Relaxed surfaces of CoPt8 (Immm)

Miller indices refer to the conventional cell with roughly a = 2.8 Å, b = 8.3 Å, c = 11.7 Å. A slab's termination, or an adsorbate's site, needn't be the most stable one. Unless it was free, the lattice is the bulk crystal's, which may come from another functional.

A (011) slab (2 Co and 16 Pt atoms, net moment 9.4 μB), relaxed in r2SCAN:
18
Lattice="2.7637 0 0 1.3818 7.1918 0 0 0 25.5138" pbc="T T F"
Pt 1.382 3.944 7.128
Pt 2.764 1.608 7.17
Pt 2.764 6.372 7.167
Co 1.382 2.402 9.344
Pt 2.764 0.075 9.403
Pt 2.764 4.71 9.383
Pt 1.382 0.831 11.596
Pt 2.764 3.168 11.561
Pt 1.382 5.583 11.627
Pt 2.764 1.611 13.887
Pt 2.764 6.363 13.918
Pt 1.382 4.026 13.953
Pt 1.382 2.484 16.131
Pt 1.382 7.119 16.111
Co 2.764 4.792 16.17
Pt 1.382 0.822 18.346
Pt 1.382 5.586 18.344
Pt 2.764 3.25 18.386

A (103) slab (5 Co and 40 Pt atoms, net moment 23.8 μB), relaxed in r2SCAN:
45
Lattice="8.3037 0 0 -4.1518 7.1881 0 0 0 23.3161" pbc="T T F"
Pt 2.737 3.183 7.132
Pt 5.567 3.183 7.132
Pt 1.36 0.815 7.156
Pt 4.152 0.776 7.157
Pt 6.944 0.815 7.156
Co 0 3.197 7.225
Pt -1.344 5.529 7.162
Pt 1.344 5.529 7.162
Pt 4.152 5.579 7.164
Pt -1.349 2.434 9.384
Pt 1.349 2.434 9.384
Pt 4.152 2.371 9.429
Pt -2.719 4.78 9.41
Co 0 4.784 9.359
Pt 2.719 4.78 9.41
Pt 4.152 7.18 9.437
Pt -1.343 7.131 9.458
Pt 1.343 7.131 9.458
Pt -1.339 4.028 11.611
Pt 1.339 4.028 11.611
Pt 2.813 1.535 11.705
Pt 5.491 1.535 11.705
Pt 0 1.594 11.661
Pt 4.152 3.969 11.655
Pt -2.716 6.375 11.658
Co 0 6.375 11.658
Pt 2.716 6.375 11.658
Pt 1.433 0.782 13.906
Pt 6.87 0.782 13.906
Pt 2.802 3.129 13.932
Pt 5.501 3.129 13.932
Pt 0 3.191 13.887
Pt -1.343 5.62 13.858
Pt 1.343 5.62 13.858
Pt 4.152 5.571 13.879
Co 4.152 0.779 13.957
Co 4.152 2.366 16.091
Pt 2.807 0.034 16.154
Pt 5.496 0.034 16.154
Pt 1.415 2.38 16.184
Pt 6.889 2.38 16.184
Pt 2.792 4.748 16.16
Pt 5.512 4.748 16.16
Pt 0 4.787 16.159
Pt 4.152 7.171 16.153

A (130) slab (6 Co and 48 Pt atoms, net moment 24.1 μB), relaxed in r2SCAN:
54
Lattice="8.301 0 0 -0.0073 8.301 0 0 0 24.0693" pbc="T T F"
Pt 0.01 0.01 7.201
Pt 2.796 0.018 7.222
Pt 0.015 2.796 7.222
Pt 2.811 2.813 7.194
Pt 5.514 2.816 7.207
Pt 2.812 5.517 7.207
Co 5.466 5.471 7.224
Pt 8.293 5.535 7.199
Pt 5.528 8.298 7.199
Pt 1.419 1.42 9.116
Pt 4.138 1.447 9.15
Pt 6.922 1.412 9.133
Pt 1.443 4.139 9.15
Co 4.143 4.146 9.073
Pt 6.845 4.182 9.072
Pt 4.176 6.849 9.072
Pt 1.406 6.923 9.133
Pt 6.897 6.903 9.053
Co 2.776 2.778 11.026
Pt 5.47 2.799 11.031
Pt 2.794 5.472 11.031
Pt 5.517 5.522 11.016
Pt 0.026 0.026 11.088
Pt 5.543 0.009 11.063
Pt 2.745 0.082 11.094
Pt 0.079 2.745 11.094
Pt 0.004 5.543 11.063
Co 1.39 1.391 13.043
Pt 4.086 1.424 12.976
Pt 6.997 1.371 13.038
Pt 1.421 4.088 12.976
Pt 4.14 4.144 12.981
Pt 6.924 4.161 13.007
Pt 4.155 6.928 13.007
Pt 1.365 6.998 13.038
Pt 6.942 6.948 13.053
Pt 2.723 0.03 14.92
Pt 0.028 2.723 14.92
Pt 5.545 2.758 14.936
Pt 2.753 5.547 14.936
Co 0.023 0.023 14.996
Pt 2.747 2.749 14.953
Pt 5.563 5.568 15.016
Pt 8.284 5.622 14.997
Pt 5.614 8.288 14.997
Pt 4.15 1.374 16.848
Pt 1.37 4.152 16.848
Co 6.994 7 16.845
Pt 1.355 1.356 16.875
Pt 6.952 1.353 16.862
Pt 4.156 4.16 16.868
Pt 6.932 4.172 16.87
Pt 4.166 6.935 16.87
Pt 1.347 6.954 16.862

A (114) slab (6 Co and 48 Pt atoms, net moment 24.7 μB), relaxed in r2SCAN:
54
Lattice="8.301 0 0 -2.773 8.3006 0 0 0 25.2954" pbc="T T F"
Pt 2.79 6.263 7.232
Pt 5.482 6.238 7.307
Pt -0.012 6.263 7.268
Pt 1.425 4.059 7.792
Pt 6.857 4.057 7.794
Co 4.15 4.099 7.864
Pt 0.014 1.871 8.406
Pt 2.797 1.894 8.389
Pt 5.503 1.876 8.367
Pt 4.144 7.899 8.92
Pt -1.405 7.84 9.002
Pt 1.37 7.89 8.965
Pt 2.832 5.542 9.764
Pt -0.078 5.574 9.823
Co 5.552 5.554 9.754
Pt 1.382 3.232 10.426
Pt 6.897 3.246 10.403
Pt 4.181 3.273 10.355
Pt 0.017 0.856 10.988
Pt 2.741 0.854 11.041
Pt 5.52 0.894 11.001
Pt 4.214 6.914 11.612
Co -1.394 6.925 11.676
Pt 1.317 6.953 11.72
Pt 2.763 4.636 12.324
Pt -0.04 4.663 12.329
Pt 5.539 4.666 12.286
Pt 1.393 2.23 12.967
Pt 4.115 2.228 13.009
Pt 6.891 2.257 12.971
Pt -2.737 8.241 13.575
Co -0.026 8.268 13.619
Pt 2.666 8.28 13.683
Pt -1.388 6.039 14.255
Pt 1.336 6.037 14.307
Pt 4.134 5.999 14.295
Pt 2.757 3.647 14.892
Pt 5.473 3.62 14.94
Pt -0.029 3.661 14.869
Pt 1.431 1.319 15.473
Co 4.102 1.339 15.542
Pt 6.822 1.351 15.531
Pt 5.511 7.304 16.331
Pt -0.015 7.353 16.294
Pt 2.737 7.294 16.375
Pt -1.445 4.999 16.907
Pt 1.339 5.022 16.889
Pt 4.151 5.018 16.928
Co 5.503 2.794 17.431
Pt -0.072 2.834 17.504
Pt 2.797 2.836 17.501
Pt 1.365 0.631 18.028
Pt 4.172 0.655 17.989
Pt 6.864 0.63 18.063

A (001) slab (2 Co and 16 Pt atoms, net moment 7.9 μB), relaxed in r2SCAN:
18
Lattice="2.7637 0 0 0 8.3037 0 0 0 24.0184" pbc="T T F"
Pt 0 0 7.206
Pt 0 2.835 7.214
Pt 0 5.469 7.214
Co 1.382 4.152 9.041
Pt 1.382 1.423 9.078
Pt 1.382 6.881 9.078
Pt 0 2.81 10.954
Pt 0 5.494 10.954
Pt 0 0 11.06
Pt 1.382 4.152 12.959
Pt 1.382 1.342 13.065
Pt 1.382 6.961 13.065
Pt 0 2.729 14.94
Pt 0 5.574 14.94
Co 0 0 14.977
Pt 1.382 1.317 16.805
Pt 1.382 4.152 16.812
Pt 1.382 6.987 16.805

A (021) slab (6 Co and 48 Pt atoms, net moment 28.1 μB), relaxed in r2SCAN:
54
Lattice="2.7637 0 0 0 24.9136 0 0 0 29.1309" pbc="T T F"
Pt 0 22.801 7.346
Pt 1.382 20.546 7.805
Pt 0 18.294 8.443
Pt 1.382 15.999 9.083
Pt 1.382 24.343 9.055
Co 0 22.04 9.731
Pt 0 13.789 9.771
Pt 1.382 11.497 10.436
Pt 1.382 19.827 10.378
Pt 0 0.877 10.884
Pt 0 17.384 11.032
Pt 0 9.206 11.055
Co 1.382 15.164 11.636
Pt 1.382 23.452 11.586
Pt 1.382 7.013 11.746
Pt 0 4.751 12.309
Pt 0 12.943 12.348
Pt 0 21.218 12.26
Pt 1.382 2.405 12.689
Pt 1.382 18.879 12.947
Pt 1.382 10.485 13.057
Pt 0 16.54 13.545
Pt 0 0.16 13.563
Co 0 8.282 13.654
Pt 1.382 14.303 14.215
Pt 1.382 22.665 14.201
Pt 1.382 6.12 14.35
Pt 0 3.57 14.781
Pt 0 11.939 14.93
Pt 0 20.301 14.916
Co 1.382 1.409 15.477
Pt 1.382 9.53 15.568
Pt 1.382 18.064 15.585
Pt 0 24.119 16.074
Pt 0 15.725 16.184
Pt 0 7.285 16.442
Pt 1.382 4.939 16.822
Pt 1.382 21.661 16.783
Pt 1.382 13.386 16.871
Pt 0 2.678 17.385
Pt 0 11.152 17.544
Co 0 19.44 17.495
Pt 1.382 0.485 18.076
Pt 1.382 17.22 18.099
Pt 1.382 8.813 18.247
Pt 0 23.107 18.695
Pt 0 14.778 18.753
Co 1.382 12.564 19.4
Pt 1.382 20.815 19.359
Pt 0 18.605 20.048
Pt 0 10.261 20.076
Pt 1.382 16.31 20.688
Pt 0 14.058 21.326
Pt 1.382 11.803 21.785

A (112) slab (5 Co and 40 Pt atoms, net moment 21.5 μB), relaxed in r2SCAN with the first 15 atoms held:
45
Lattice="7.3233 0 0 3.1371 7.6854 0 0 0 25.4428" pbc="T T F"
Pt 5.753 2.126 11.133
Pt 6.862 4.679 11.124
Pt 7.868 7.209 11.15
Pt 8.386 2.606 11.899
Co 2.086 5.111 11.933
Pt 3.109 7.617 11.968
Pt 2.605 0.411 12.734
Pt 3.627 3.014 12.717
Pt 4.633 5.544 12.743
Pt 5.253 0.801 13.544
Pt 6.275 3.404 13.527
Pt 7.384 5.957 13.518
Pt 8.907 3.883 14.293
Co 2.607 6.389 14.328
Pt 0.494 1.21 14.362
Co 1.247 2.522 7.448
Pt 2.217 4.998 7.381
Pt 3.307 7.632 7.358
Pt 2.724 0.411 7.94
Pt 3.729 2.921 7.948
Pt 4.8 5.468 7.951
Pt 5.286 0.833 8.618
Pt 6.403 3.398 8.599
Pt 7.359 5.93 8.603
Pt 7.873 1.35 9.573
Co 1.581 3.867 9.62
Pt 9.896 6.337 9.648
Pt 3.155 1.711 10.345
Pt 4.149 4.254 10.377
Pt 5.256 6.801 10.358
Pt 3.09 1.706 15.109
Pt 4.103 4.319 15.118
Pt 5.121 6.825 15.129
Pt 6.808 4.691 15.844
Pt 5.773 2.099 15.876
Pt 7.931 7.229 15.856
Pt 9.397 5.188 16.836
Co 10.415 7.683 16.83
Pt 8.303 2.526 16.851
Pt 2.451 0.44 17.513
Pt 3.525 3.028 17.508
Pt 4.58 5.617 17.558
Pt 6.117 3.468 18.147
Pt 7.156 6.041 18.139
Pt 5.104 0.891 18.158

A (012) slab (5 Co and 40 Pt atoms, net moment 21.8 μB), relaxed in r2SCAN:
45
Lattice="2.7637 0 0 0 20.3405 0 0 0 28.4647" pbc="T T F"
Pt 0 0.161 7.399
Pt 1.382 2.393 7.939
Pt 0 4.589 8.701
Pt 0 18.223 8.774
Pt 1.382 6.839 9.487
Co 1.382 0.006 9.564
Pt 0 9.043 10.2
Pt 0 2.19 10.303
Pt 0 15.896 10.309
Pt 1.382 11.281 11.03
Pt 1.382 4.619 11.09
Pt 1.382 18.104 11.104
Pt 0 13.53 11.676
Co 0 6.831 11.778
Pt 0 20.324 11.858
Pt 1.382 9.01 12.582
Pt 1.382 2.25 12.681
Pt 1.382 15.681 12.669
Pt 0 4.575 13.394
Pt 0 11.453 13.451
Pt 0 18.031 13.499
Pt 1.382 6.812 14.095
Co 1.382 13.562 14.232
Pt 1.382 20.311 14.37
Pt 0 9.092 14.965
Pt 0 15.671 15.013
Pt 0 2.208 15.071
Pt 1.382 4.533 15.784
Pt 1.382 11.443 15.796
Pt 1.382 18.113 15.882
Pt 0 6.8 16.606
Co 0 20.292 16.686
Pt 0 13.593 16.789
Pt 1.382 2.164 17.375
Pt 1.382 9.019 17.361
Pt 1.382 15.843 17.435
Pt 0 4.593 18.162
Pt 0 11.227 18.156
Pt 0 18.081 18.264
Co 1.382 6.777 18.901
Pt 1.382 20.285 18.978
Pt 0 8.9 19.691
Pt 0 2.194 19.763
Pt 1.382 4.389 20.526
Pt 0 6.622 21.066

A (125) slab (7 Co and 56 Pt atoms, net moment 27.6 μB), relaxed in r2SCAN:
63
Lattice="8.301 0 0 -1.3928 9.8774 0 0 0 26.265" pbc="T T F"
Pt 1.365 8.998 7.348
Pt 4.166 9.003 7.316
Pt 6.862 8.993 7.382
Pt -0.077 6.918 8.267
Pt 2.801 6.915 8.252
Co 5.524 6.972 8.318
Pt 6.916 0.981 8.734
Pt 1.346 0.929 8.807
Pt 4.146 0.937 8.787
Pt 4.173 4.899 9.239
Pt 6.877 4.875 9.236
Pt 1.386 4.88 9.259
Pt 4.213 8.706 9.949
Co 6.93 8.709 9.907
Pt 1.296 8.746 10.007
Pt -0.001 2.736 10.215
Pt 5.517 2.738 10.246
Pt 2.749 2.696 10.277
Pt 5.559 6.612 10.937
Pt -0.027 6.597 10.984
Pt 2.763 6.591 10.991
Pt 6.997 0.617 11.455
Co 1.39 0.652 11.499
Pt 4.077 0.672 11.557
Pt 1.389 4.354 11.996
Pt 6.891 4.394 12.021
Pt 4.115 4.371 12.055
Pt 6.931 8.395 12.532
Pt 1.358 8.383 12.612
Pt 4.149 8.354 12.598
Pt 0.049 2.278 13.081
Co 2.753 2.311 13.133
Pt 5.457 2.344 13.184
Pt -0.036 6.145 13.667
Pt 2.755 6.116 13.653
Pt 5.483 6.104 13.733
Pt 6.916 0.227 14.244
Pt 1.391 0.251 14.21
Pt 4.117 0.267 14.269
Pt 1.429 3.95 14.708
Co 4.116 3.969 14.766
Pt 6.81 4.005 14.81
Pt 1.351 7.908 15.274
Pt 4.14 7.902 15.281
Pt 6.855 7.887 15.328
Pt -0.011 1.883 16.019
Pt 2.757 1.925 15.988
Pt 5.507 1.886 16.051
Pt -0.099 5.793 16.316
Pt 2.817 5.753 16.258
Co 5.484 5.79 16.358
Pt -0.059 9.6 17.026
Pt 2.727 9.619 17.006
Pt 5.538 9.624 17.029
Pt 6.891 3.64 17.531
Pt 1.36 3.684 17.478
Pt 4.16 3.692 17.458
Co 6.89 7.526 17.947
Pt 1.313 7.584 18.013
Pt 4.19 7.581 17.998
Pt -0.053 5.496 18.949
Pt 2.748 5.501 18.917
Pt 5.552 5.506 18.883

A (112) slab (5 Co and 40 Pt atoms, net moment 21.1 μB), relaxed in r2SCAN:
45
Lattice="7.3233 0 0 3.1371 7.6854 0 0 0 25.4164" pbc="T T F"
Pt 5.937 2.08 7.293
Pt 6.956 4.6 7.284
Pt 8.01 7.181 7.302
Pt 0.107 0.001 7.934
Co 1.111 2.549 8.027
Pt 2.152 5.016 7.983
Pt 2.64 0.438 8.532
Pt 3.648 2.952 8.598
Pt 4.712 5.52 8.592
Pt 5.222 0.854 9.593
Pt 6.324 3.411 9.598
Pt 7.313 5.956 9.584
Pt 0.592 1.325 10.298
Co 1.599 3.829 10.306
Pt 2.599 6.334 10.381
Pt 3.115 1.734 11.079
Pt 4.103 4.263 11.115
Pt 5.197 6.82 11.1
Pt 5.757 2.128 11.929
Pt 6.871 4.69 11.914
Pt 7.841 7.227 11.927
Pt 1.077 2.615 12.66
Co 2.086 5.111 12.708
Pt 10.418 7.608 12.757
Pt 2.601 0.409 13.487
Pt 3.654 2.996 13.489
Pt 4.624 5.533 13.503
Pt 5.243 0.803 14.337
Pt 6.299 3.403 14.316
Pt 7.393 5.96 14.301
Pt 8.897 3.889 15.036
Pt 7.766 1.212 15.119
Co 9.896 6.394 15.111
Pt 3.136 1.683 15.823
Pt 4.182 4.267 15.832
Pt 5.171 6.812 15.818
Pt 6.783 4.703 16.825
Pt 7.847 7.271 16.818
Pt 5.718 2.1 16.884
Pt 9.343 5.207 17.433
Co 10.384 7.673 17.39
Pt 8.251 2.537 17.482
Pt 2.421 0.458 18.123
Pt 3.485 3.042 18.115
Pt 4.539 5.623 18.132
